Relaxed structures: I4/mmm Mn2Au(001) on Fm-3m CaTe(100)

2 cells of Mn2Au(001) on 1 of CaTe(100), with [110] along [011]; the film is strained by −3.8% and −3.8% in the plane and +4.2% along its normal. The learned potential PET-MAD placed the film on the substrate, for up to three pairs of terminations. DFT then relaxed up to 6 Å on each side of the interface, with the rest of the substrate held and the rest of the film rigid, and the same atoms of each slab alone.

The interface (6 Au, 6 Ca, 12 Mn and 6 Te atoms), relaxed in r2SCAN+rVV10:
30
Lattice="4.497 0 0 0 4.497 0 0 0 43.2" pbc="T T F"
Te 0.003 4.496 6.714
Ca 2.253 2.248 6.878
Ca 0.007 0.003 9.919
Te 2.251 2.25 9.971
Te 0 0 13.124
Ca 2.248 2.248 13.124
Ca 0 0 16.304
Te 2.248 2.248 16.304
Ca 2.247 2.244 19.416
Te 4.495 4.493 19.401
Ca 4.492 4.491 22.454
Te 2.245 2.244 22.588
Mn 4.488 2.237 24.971
Mn 2.24 4.486 24.97
Mn 2.24 2.237 26.301
Mn 4.489 4.487 26.267
Au 4.488 2.238 27.799
Au 2.24 4.486 27.799
Mn 2.24 2.238 29.294
Mn 4.489 4.487 29.282
Mn 4.489 2.238 30.644
Mn 2.24 4.486 30.644
Au 2.24 2.238 32.13
Au 4.489 4.486 32.13
Mn 4.489 2.238 33.616
Mn 2.24 4.486 33.616
Mn 2.24 2.238 35.048
Mn 4.489 4.486 35.048
Au 4.489 2.238 36.534
Au 2.24 4.486 36.534

The slab of Fm-3m CaTe(100) alone (6 Ca and 6 Te atoms), relaxed in r2SCAN+rVV10:
12
Lattice="4.497 0 0 0 4.497 0 0 0 30.24" pbc="T T F"
Te 0.003 4.496 7.121
Ca 2.253 2.248 7.286
Ca 0.007 0.003 10.327
Te 2.251 2.25 10.378
Te 0 0 13.532
Ca 2.248 2.248 13.532
Ca 0 0 16.712
Te 2.248 2.248 16.712
Ca 2.25 2.247 19.918
Te 4.496 4.496 19.865
Ca 4.496 4.495 22.952
Te 2.247 2.247 23.119

The strained slab of I4/mmm Mn2Au(001) alone (6 Au and 12 Mn atoms), relaxed in r2SCAN+rVV10:
18
Lattice="4.497 0 0 0 4.497 0 0 0 25.6" pbc="T T F"
Mn 4.487 2.24 6.973
Mn 2.238 4.489 6.973
Mn 2.238 2.24 8.343
Mn 4.487 4.489 8.343
Au 4.487 2.24 9.888
Au 2.238 4.489 9.888
Mn 2.238 2.24 11.396
Mn 4.487 4.489 11.396
Mn 4.487 2.24 12.773
Mn 2.238 4.489 12.773
Au 2.238 2.24 14.259
Au 4.487 4.489 14.259
Mn 4.487 2.24 15.745
Mn 2.238 4.489 15.745
Mn 2.238 2.24 17.177
Mn 4.487 4.489 17.177
Au 4.487 2.24 18.663
Au 2.238 4.489 18.663

The interface (6 Au, 6 Ca, 12 Mn and 6 Te atoms), relaxed in r2SCAN+rVV10:
30
Lattice="4.497 0 0 0 4.497 0 0 0 43.2" pbc="T T F"
Te 0.003 4.496 6.527
Ca 2.253 2.248 6.691
Ca 0.007 0.003 9.732
Te 2.251 2.25 9.784
Te 0 0 12.937
Ca 2.248 2.248 12.937
Ca 0 0 16.117
Te 2.248 2.248 16.117
Ca 2.245 2.245 19.266
Te 4.494 4.494 19.299
Te 2.244 2.244 22.432
Ca 4.491 4.487 22.483
Au 4.48 2.206 24.974
Au 2.231 4.456 24.974
Mn 2.231 2.207 26.429
Mn 4.481 4.458 26.463
Mn 4.481 2.21 27.857
Mn 2.232 4.458 27.857
Au 2.232 2.21 29.342
Au 4.481 4.459 29.34
Mn 4.481 2.21 30.822
Mn 2.232 4.459 30.822
Mn 2.232 2.21 32.254
Mn 4.481 4.459 32.254
Au 4.481 2.21 33.74
Au 2.232 4.459 33.74
Mn 2.232 2.21 35.226
Mn 4.481 4.459 35.226
Mn 4.481 2.21 36.658
Mn 2.232 4.459 36.658

The strained slab of I4/mmm Mn2Au(001) alone (6 Au and 12 Mn atoms), relaxed in r2SCAN+rVV10:
18
Lattice="4.497 0 0 0 4.497 0 0 0 25.6" pbc="T T F"
Au 4.481 2.212 6.973
Au 2.232 4.46 6.973
Mn 2.232 2.212 8.422
Mn 4.481 4.46 8.422
Mn 4.481 2.212 9.842
Mn 2.232 4.46 9.842
Au 2.232 2.212 11.331
Au 4.481 4.46 11.331
Mn 4.481 2.212 12.827
Mn 2.232 4.46 12.827
Mn 2.232 2.212 14.259
Mn 4.481 4.46 14.259
Au 4.481 2.212 15.745
Au 2.232 4.46 15.745
Mn 2.232 2.212 17.231
Mn 4.481 4.46 17.231
Mn 4.481 2.212 18.663
Mn 2.232 4.46 18.663
